Relaxed point defects in Lu3Ga5O12 (Ia-3d)

Each is one defect in a periodic cell, named by the atoms that it adds and removes. Nearby atoms may have rearranged, and its site needn't be the most stable one. Unless it was free, the lattice is the bulk crystal's, which may come from another functional.

Mo in place of one Ga atom (Ga19Lu12MoO48, charge +2, atomic moments summing to 0.9 μB), loosely relaxed in r2SCAN:
80
Lattice="6.0858 6.0858 -6.0858 6.0858 6.0858 6.0858 6.0858 -6.0858 -6.0858" pbc="T T T"
O 11.832 0.68 -10.333
Ga 10.625 -0.031 -9.085
O 13.383 2.336 -8.806
O 9.451 1.208 -8.432
Ga 12.167 3.022 -7.603
O 8.413 3.363 -7.313
O 7.907 -0.327 -6.794
O 6.738 -4.233 -6.407
O 11.465 1.817 -6.408
O 12.866 4.244 -6.414
Ga 9.111 -1.519 -6.09
Lu 9.12 1.508 -6.094
Ga 9.195 4.519 -6.133
Lu 15.137 4.516 -6.081
Mo 6.087 6.08 -6.087
Ga 12.173 6.08 -6.088
O 6.78 1.82 -5.772
O 7.871 5.705 -5.484
O 10.336 -0.333 -5.391
O 14.009 6.385 -5.401
O 8.424 -2.722 -4.875
O 14.512 2.702 -4.878
O 9.829 3.364 -4.873
Lu 12.167 3.036 -4.571
Lu 6.09 -2.963 -4.533
Ga 6.11 2.988 -4.539
O 12.49 0.691 -4.262
O 11.852 5.379 -4.269
O 6.418 -0.696 -4.247
O 15.55 4.857 -3.766
O 9.428 7.269 -3.775
O 8.797 1.208 -3.749
O 4.871 2.338 -3.362
O 7.308 3.762 -3.381
O 13.387 8.416 -3.389
Lu 10.625 -0.009 -3.148
Ga 10.65 6.077 -3.068
Lu 4.57 0.004 -3.047
Ga 7.607 0 -3.022
Ga 9.129 3.039 -3.045
Lu 13.688 6.075 -3.043
Ga 9.129 9.124 -3.044
Ga 15.215 9.124 -3.045
Lu 7.633 6.085 -2.941
O 4.871 -2.337 -2.701
O 10.95 2.316 -2.709
O 13.386 3.739 -2.726
O 8.83 -1.192 -2.316
O 2.707 1.22 -2.321
O 9.461 4.87 -2.339
O 6.406 0.698 -1.82
O 5.768 5.386 -1.827
O 11.839 6.774 -1.843
Lu 12.167 9.043 -1.555
Lu 6.093 3.042 -1.521
Ga 12.146 3.092 -1.55
O 8.43 2.713 -1.216
O 3.746 3.374 -1.211
O 9.833 8.797 -1.216
O 4.25 -0.309 -0.689
O 7.921 6.41 -0.698
O 10.385 0.37 -0.608
O 11.477 4.259 -0.316
Lu 3.126 1.559 -0.007
Ga 9.064 1.557 0.042
Lu 9.137 4.57 0.006
Ga 6.085 6.081 -0.002
Ga 12.171 6.082 -0.002
Ga 9.146 7.597 0
O 5.392 1.833 0.324
O 6.792 4.261 0.317
O 11.513 10.31 0.319
O 10.35 6.405 0.705
O 9.846 2.714 1.223
Ga 6.092 3.056 1.512
O 8.809 4.869 2.342
O 4.875 3.741 2.715
Ga 7.634 6.108 2.995
Ga 9.129 9.124 3.041
O 6.426 5.399 4.242

Mo in place of one Ga atom (Ga19Lu12MoO48, charge +3), loosely relaxed in HSE06:
80
Lattice="6.0858 6.0858 -6.0858 6.0858 6.0858 6.0858 6.0858 -6.0858 -6.0858" pbc="T T T"
O 11.813 0.587 -10.406
Ga 10.61 -0.048 -9.068
O 13.368 2.326 -8.82
O 9.46 1.211 -8.445
Ga 12.166 3.015 -7.604
O 8.408 3.377 -7.316
O 7.906 -0.317 -6.786
O 6.672 -4.317 -6.448
O 11.474 1.818 -6.405
O 12.859 4.243 -6.422
Ga 9.102 -1.517 -6.094
Ga 6.088 0 -6.087
Lu 9.127 1.515 -6.098
Ga 9.193 4.523 -6.136
Lu 15.091 4.521 -6.086
Mo 6.087 6.084 -6.086
O 6.762 1.838 -5.778
O 7.855 5.727 -5.503
O 10.33 -0.334 -5.401
O 14.01 6.397 -5.412
O 8.413 -2.734 -4.894
O 14.512 2.7 -4.877
O 9.816 3.373 -4.877
Lu 12.162 3.04 -4.575
Lu 6.085 -2.919 -4.52
Ga 6.137 2.979 -4.523
O 11.856 5.388 -4.269
O 6.422 -0.686 -4.245
O 12.483 0.676 -4.25
O 15.549 4.858 -3.768
O 9.439 7.28 -3.761
O 8.787 1.211 -3.749
O 4.877 2.356 -3.375
O 7.316 3.766 -3.378
O 13.383 8.425 -3.387
Lu 10.605 0.002 -3.168
Ga 10.656 6.079 -3.073
Ga 3.045 -3.043 -3.045
Lu 4.575 0.009 -3.041
Ga 7.604 0.007 -3.017
Ga 3.045 3.043 -3.045
Ga 9.13 3.043 -3.045
Lu 13.688 6.076 -3.048
Lu 7.652 6.084 -2.92
O 4.877 -2.339 -2.701
O 10.945 2.321 -2.712
O 13.383 3.728 -2.715
O 8.82 -1.194 -2.327
O 2.71 1.228 -2.323
O 9.473 4.877 -2.341
O 6.405 0.699 -1.82
O 5.776 5.41 -1.84
O 11.839 6.771 -1.844
Ga 12.124 3.106 -1.565
Lu 12.175 9.005 -1.568
Lu 6.098 3.047 -1.518
O 8.445 2.714 -1.212
O 3.747 3.386 -1.212
O 9.848 8.82 -1.195
O 4.25 -0.31 -0.677
O 7.931 6.42 -0.688
O 10.405 0.36 -0.587
O 11.498 4.248 -0.312
Ga 6.087 0.001 -0.002
Lu 3.168 1.565 -0.004
Ga 9.068 1.564 0.047
Lu 9.134 4.571 0.01
Ga 6.087 6.086 -0.002
Ga 9.158 7.603 0.005
O 5.402 1.844 0.332
O 6.785 4.267 0.315
O 11.59 10.404 0.359
O 10.354 6.402 0.697
O 9.852 2.709 1.226
Ga 6.094 3.071 1.516
O 8.8 4.875 2.356
O 4.893 3.76 2.732
Ga 3.044 3.044 3.041
Ga 7.65 6.134 2.978
O 6.447 5.501 4.316

Mo in place of one Ga atom (Ga19Lu12MoO48, charge +2, atomic moments summing to 1 μB), relaxed in HSE06:
80
Lattice="6.0858 6.0858 -6.0858 6.0858 6.0858 6.0858 6.0858 -6.0858 -6.0858" pbc="T T T"
O 11.834 0.661 -10.345
Ga 10.627 -0.032 -9.091
O 13.381 2.344 -8.804
O 9.454 1.204 -8.443
Ga 12.167 3.025 -7.603
O 8.42 3.362 -7.312
O 7.91 -0.328 -6.786
O 6.721 -4.246 -6.408
O 11.474 1.819 -6.41
O 12.863 4.243 -6.415
Ga 9.111 -1.52 -6.09
Lu 9.12 1.509 -6.097
Ga 9.192 4.517 -6.135
Lu 15.139 4.518 -6.079
Mo 6.086 6.08 -6.087
Ga 12.172 6.081 -6.088
O 6.772 1.822 -5.77
O 7.854 5.701 -5.509
O 10.334 -0.334 -5.396
O 14.012 6.39 -5.41
O 8.432 -2.721 -4.876
O 14.52 2.702 -4.88
O 9.82 3.367 -4.877
Lu 12.166 3.035 -4.569
Lu 6.092 -2.964 -4.534
Ga 6.111 2.992 -4.541
O 12.494 0.682 -4.261
O 11.85 5.388 -4.267
O 6.422 -0.691 -4.244
O 15.55 4.859 -3.757
O 9.426 7.265 -3.771
O 8.797 1.206 -3.742
O 4.875 2.346 -3.366
O 7.306 3.754 -3.382
O 13.384 8.423 -3.388
Lu 10.63 -0.011 -3.15
Ga 10.648 6.077 -3.068
Lu 4.57 0.004 -3.046
Ga 7.609 0.001 -3.022
Ga 9.129 3.039 -3.045
Lu 13.688 6.073 -3.044
Ga 9.129 9.125 -3.045
Ga 15.215 9.124 -3.045
Lu 7.628 6.087 -2.938
O 4.874 -2.346 -2.701
O 10.952 2.324 -2.708
O 13.383 3.73 -2.723
O 8.832 -1.187 -2.319
O 2.707 1.218 -2.332
O 9.461 4.872 -2.347
O 6.408 0.689 -1.822
O 5.763 5.395 -1.828
O 11.835 6.769 -1.846
Lu 12.165 9.043 -1.553
Lu 6.092 3.042 -1.522
Ga 12.146 3.086 -1.548
O 8.438 2.711 -1.213
O 3.738 3.375 -1.209
O 9.826 8.797 -1.214
O 4.246 -0.313 -0.68
O 7.924 6.412 -0.693
O 10.403 0.375 -0.581
O 11.486 4.256 -0.32
Lu 3.122 1.558 -0.01
Ga 9.067 1.56 0.045
Lu 9.137 4.569 0.007
Ga 6.086 6.081 -0.002
Ga 12.172 6.082 -0.002
Ga 9.146 7.597 0.001
O 5.395 1.834 0.325
O 6.783 4.258 0.32
O 11.533 10.323 0.32
O 10.348 6.406 0.697
O 9.838 2.716 1.222
Ga 6.091 3.053 1.513
O 8.804 4.873 2.352
O 4.877 3.733 2.714
Ga 7.631 6.108 3.001
Ga 9.129 9.124 3.041
O 6.424 5.417 4.255

Mo in place of one Ga atom (Ga19Lu12MoO48, charge +1, atomic moments summing to 1.9 μB), loosely relaxed in HSE06:
80
Lattice="6.0858 6.0858 -6.0858 6.0858 6.0858 6.0858 6.0858 -6.0858 -6.0858" pbc="T T T"
O 11.847 0.715 -10.287
Ga 10.637 -0.007 -9.09
O 13.392 2.357 -8.796
O 9.445 1.212 -8.431
Ga 12.172 3.035 -7.605
O 8.433 3.374 -7.301
O 7.912 -0.328 -6.78
O 6.744 -4.24 -6.418
O 11.477 1.827 -6.417
O 12.865 4.25 -6.414
Ga 9.119 -1.52 -6.087
Ga 6.087 0 -6.088
Lu 9.127 1.517 -6.092
Ga 9.171 4.547 -6.106
Lu 15.153 4.546 -6.096
O 6.774 1.832 -5.771
O 10.335 -0.329 -5.397
O 7.943 5.748 -5.4
O 13.997 6.405 -5.395
O 8.429 -2.724 -4.882
O 14.526 2.714 -4.878
O 9.826 3.364 -4.877
Lu 12.168 3.037 -4.571
Lu 6.088 -2.994 -4.533
Ga 6.104 3.001 -4.543
O 12.495 0.697 -4.265
O 11.843 5.391 -4.262
O 6.414 -0.687 -4.25
O 8.798 1.213 -3.74
O 15.556 4.874 -3.748
O 9.454 7.295 -3.74
O 4.874 2.346 -3.364
O 7.3 3.743 -3.375
O 13.384 8.435 -3.381
Lu 10.638 -0.01 -3.097
Ga 10.652 6.083 -3.053
Ga 3.044 -3.043 -3.045
Lu 4.568 0.004 -3.042
Ga 7.609 0.003 -3.036
Ga 3.044 3.043 -3.045
Ga 9.13 3.043 -3.045
Lu 7.622 6.097 -2.992
Lu 13.692 6.082 -3.048
O 4.876 -2.348 -2.709
O 10.96 2.343 -2.714
O 13.386 3.741 -2.726
O 8.806 -1.209 -2.349
O 2.704 1.212 -2.342
O 9.462 4.873 -2.35
O 6.417 0.695 -1.828
O 5.765 5.39 -1.824
O 11.846 6.773 -1.839
Lu 12.173 9.08 -1.556
Lu 6.092 3.049 -1.518
Ga 12.156 3.085 -1.546
O 8.434 2.722 -1.212
O 3.734 3.372 -1.211
O 9.831 8.81 -1.207
O 4.264 -0.32 -0.695
O 10.317 0.338 -0.689
O 7.924 6.415 -0.692
O 11.486 4.254 -0.318
Mo 0.002 0 -0.002
Ga 6.087 0 -0.002
Lu 3.107 1.54 0.007
Ga 9.089 1.539 0.017
Lu 9.133 4.57 0.002
Ga 6.087 6.086 -0.002
Ga 9.141 7.607 -0.002
O 5.395 1.836 0.325
O 6.782 4.26 0.328
O 11.516 10.326 0.328
O 10.348 6.414 0.69
O 9.827 2.713 1.212
Ga 6.088 3.052 1.516
O 8.815 4.874 2.341
O 4.868 3.73 2.707
Ga 3.045 3.043 3.041
Ga 7.623 6.093 3
O 6.414 5.371 4.197

Mo in place of one Ga atom (Ga19Lu12MoO48, atomic moments summing to 0.9 μB), relaxed in HSE06:
80
Lattice="6.0858 6.0858 -6.0858 6.0858 6.0858 6.0858 6.0858 -6.0858 -6.0858" pbc="T T T"
O 11.859 0.758 -10.252
Ga 10.647 0.006 -9.095
O 13.394 2.365 -8.794
O 9.443 1.214 -8.424
Ga 12.172 3.042 -7.609
O 8.442 3.382 -7.291
O 7.915 -0.336 -6.78
O 6.84 -4.165 -6.403
O 11.481 1.828 -6.423
O 12.86 4.251 -6.411
Ga 9.129 -1.523 -6.088
Ga 6.087 0 -6.088
Lu 9.123 1.521 -6.09
Ga 9.165 4.558 -6.082
Lu 15.196 4.555 -6.099
O 6.79 1.819 -5.764
O 10.337 -0.323 -5.401
O 13.993 6.41 -5.385
O 8.005 5.767 -5.328
O 8.451 -2.706 -4.866
O 14.525 2.715 -4.874
O 9.837 3.355 -4.874
Lu 6.097 -3.019 -4.555
Ga 6.083 3.006 -4.56
Lu 12.171 3.037 -4.567
O 6.411 -0.685 -4.253
O 12.497 0.703 -4.268
O 11.837 5.395 -4.26
O 8.801 1.214 -3.737
O 15.556 4.882 -3.732
O 9.467 7.308 -3.724
O 4.874 2.336 -3.356
O 7.291 3.731 -3.383
O 13.386 8.437 -3.374
Lu 10.64 -0.011 -3.068
Lu 13.695 6.084 -3.051
Ga 3.044 -3.043 -3.045
Lu 4.565 0.002 -3.038
Ga 7.61 0.001 -3.044
Ga 3.044 3.043 -3.045
Ga 9.13 3.043 -3.045
Lu 7.62 6.097 -3.021
Ga 10.65 6.085 -3.046
O 4.874 -2.351 -2.715
O 10.969 2.355 -2.706
O 13.386 3.75 -2.733
O 8.793 -1.221 -2.366
O 2.704 1.204 -2.357
O 9.459 4.872 -2.352
O 6.423 0.692 -1.83
O 5.763 5.383 -1.821
O 11.849 6.771 -1.837
Lu 6.089 3.049 -1.523
Ga 12.177 3.08 -1.529
Lu 12.163 9.105 -1.534
O 8.423 2.731 -1.215
O 3.735 3.371 -1.215
O 9.81 8.792 -1.223
O 10.255 0.319 -0.761
O 4.267 -0.324 -0.704
O 7.922 6.41 -0.688
O 11.469 4.267 -0.326
Mo 0.001 0 -0.002
Ga 6.087 0 -0.002
Lu 3.064 1.531 0.009
Ga 9.095 1.528 -0.007
Lu 9.137 4.565 0
Ga 6.087 6.086 -0.002
Ga 9.132 7.609 -0.001
O 5.4 1.835 0.321
O 6.779 4.258 0.334
O 11.42 10.251 0.314
O 10.345 6.422 0.691
O 9.818 2.704 1.202
Ga 6.088 3.044 1.52
O 8.817 4.872 2.335
O 4.866 3.721 2.704
Ga 3.044 3.043 3.041
Ga 7.613 6.08 3.006
O 6.401 5.329 4.163

Mo in place of one Ga atom (Ga19Lu12MoO48, charge -1, atomic moments summing to 3.4 μB), loosely relaxed in HSE06:
80
Lattice="6.0858 6.0858 -6.0858 6.0858 6.0858 6.0858 6.0858 -6.0858 -6.0858" pbc="T T T"
O 11.859 0.763 -10.246
Ga 10.644 0.001 -9.095
O 13.394 2.361 -8.793
O 9.443 1.213 -8.42
Ga 12.173 3.044 -7.608
O 8.435 3.377 -7.293
O 7.916 -0.332 -6.784
O 6.851 -4.156 -6.402
O 11.478 1.83 -6.419
O 12.862 4.251 -6.406
Ga 9.132 -1.52 -6.088
Ga 6.087 0 -6.088
Lu 9.124 1.522 -6.089
Ga 9.166 4.558 -6.087
Lu 15.191 4.554 -6.101
O 6.794 1.821 -5.766
O 10.339 -0.319 -5.398
O 13.994 6.408 -5.38
O 8.015 5.77 -5.322
O 8.449 -2.706 -4.866
O 14.519 2.715 -4.875
O 9.84 3.354 -4.876
Lu 6.099 -3.019 -4.554
Ga 6.086 3.007 -4.558
Lu 12.172 3.039 -4.567
O 6.405 -0.69 -4.253
O 12.493 0.708 -4.265
O 11.841 5.391 -4.258
O 8.802 1.213 -3.743
O 15.552 4.879 -3.742
O 9.467 7.308 -3.728
O 4.875 2.333 -3.355
O 7.293 3.738 -3.379
O 13.385 8.432 -3.373
Lu 10.639 -0.013 -3.069
Lu 13.696 6.086 -3.05
Ga 3.044 -3.043 -3.045
Lu 4.564 0 -3.04
Ga 7.608 0 -3.046
Ga 3.045 3.043 -3.045
Ga 9.13 3.043 -3.045
Lu 7.621 6.099 -3.02
Ga 10.652 6.086 -3.043
O 4.875 -2.346 -2.716
O 10.968 2.348 -2.711
O 13.385 3.753 -2.734
O 8.792 -1.221 -2.362
O 2.709 1.207 -2.348
O 9.458 4.873 -2.347
O 6.419 0.695 -1.832
O 5.767 5.379 -1.824
O 11.854 6.776 -1.837
Lu 6.089 3.048 -1.523
Ga 12.174 3.079 -1.531
Lu 12.161 9.105 -1.535
O 8.42 2.732 -1.213
O 3.741 3.371 -1.214
O 9.811 8.792 -1.223
O 10.245 0.316 -0.767
O 4.267 -0.321 -0.709
O 7.921 6.405 -0.691
O 11.466 4.265 -0.323
Mo 0.002 0 -0.002
Ga 6.088 0 -0.002
Lu 3.069 1.532 0.012
Ga 9.094 1.529 -0.002
Lu 9.136 4.565 0
Ga 6.087 6.086 -0.002
Ga 9.129 7.606 -0.001
O 5.398 1.835 0.317
O 6.782 4.257 0.33
O 11.409 10.243 0.313
O 10.344 6.418 0.695
O 9.826 2.709 1.204
Ga 6.088 3.042 1.519
O 8.818 4.873 2.331
O 4.866 3.725 2.704
Ga 3.044 3.043 3.041
Ga 7.616 6.085 3.005
O 6.401 5.324 4.156
